Relaxed structures: R-3m RbLaSe2(0001) on P-3m1 SrMg2As2(0001)

2 cells of RbLaSe2(0001) on 2 of SrMg2As2(0001), with [11-20] along [11-20]; the film is strained by −0.9% and −0.9% in the plane and +0.8% along its normal. The learned potential PET-MAD placed the film on the substrate, for up to three pairs of terminations. DFT then relaxed up to 6 Å on each side of the interface, with the rest of the substrate held and the rest of the film rigid, and the same atoms of each slab alone.

The interface (12 As, 6 La, 12 Mg, 6 Rb, 12 Se and 6 Sr atoms), relaxed in r2SCAN+rVV10:
54
Lattice="4.402 0 0 0 7.6245 0 0 0 60.48" pbc="T T F"
Mg 2.197 1.274 7.908
Mg 4.398 5.087 7.908
As 4.399 2.544 8.494
As 2.198 6.356 8.494
Sr 0.001 0.004 10.505
Sr 2.202 3.816 10.505
As 2.201 1.271 12.424
As 0 5.083 12.424
Mg 0 2.542 13.23
Mg 2.201 6.354 13.23
Mg 2.201 1.271 15.129
Mg 0 5.083 15.129
As 0 2.542 15.935
As 2.201 6.354 15.935
Sr 0 0 17.874
Sr 2.201 3.812 17.874
As 2.201 1.271 19.813
As 0 5.083 19.813
Mg 0 2.542 20.619
Mg 2.201 6.354 20.619
Mg 2.201 1.271 22.517
Mg 0 5.083 22.517
As 4.401 2.541 23.299
As 2.2 6.356 23.349
Sr 4.4 0.098 25.245
Sr 2.199 3.714 25.238
As 4.399 5.051 27.096
As 2.197 1.303 27.373
Mg 2.198 6.295 27.511
Mg 4.398 2.707 28.286
Rb 4.396 7.354 29.709
Se 4.397 2.562 31.29
Se 2.196 6.204 31.651
La 2.196 1.238 33.026
La 4.396 4.977 33.173
Se 4.396 7.612 34.678
Se 2.195 3.688 34.776
Rb 4.396 2.471 37.059
Rb 2.195 6.283 37.059
Se 2.194 1.199 39.402
Se 4.395 5.011 39.402
La 2.195 3.742 41.036
La 4.396 7.554 41.036
Se 4.398 2.472 42.671
Se 2.197 6.284 42.671
Rb 2.195 1.2 45.012
Rb 4.396 5.013 45.012
Se 2.194 3.741 47.354
Se 4.395 7.553 47.354
La 4.394 2.494 49
La 2.194 6.26 48.966
Se 2.196 1.197 50.623
Se 4.399 5.015 50.585
Rb 4.399 7.526 52.635

The strained slab of R-3m RbLaSe2(0001) alone (6 La, 6 Rb and 12 Se atoms), relaxed in r2SCAN+rVV10:
24
Lattice="4.402 0 0 0 7.6245 0 0 0 38.4" pbc="T T F"
Rb 4.394 7.601 7.621
Se 4.394 2.469 9.649
Se 2.193 6.308 9.596
La 4.394 5 11.224
La 2.193 1.231 11.286
Se 2.194 3.778 12.883
Se 4.395 7.538 12.888
Rb 4.397 2.48 15.216
Rb 2.196 6.292 15.216
Se 2.194 1.208 17.558
Se 4.395 5.02 17.558
La 2.196 3.751 19.192
La 4.397 7.563 19.192
Se 4.398 2.481 20.828
Se 2.197 6.293 20.828
Rb 2.196 1.209 23.168
Rb 4.397 5.022 23.168
Se 2.194 3.749 25.511
Se 4.395 7.562 25.511
La 2.194 6.269 27.122
La 4.394 2.503 27.156
Se 4.399 5.024 28.741
Se 2.196 1.205 28.779
Rb 4.399 7.535 30.792
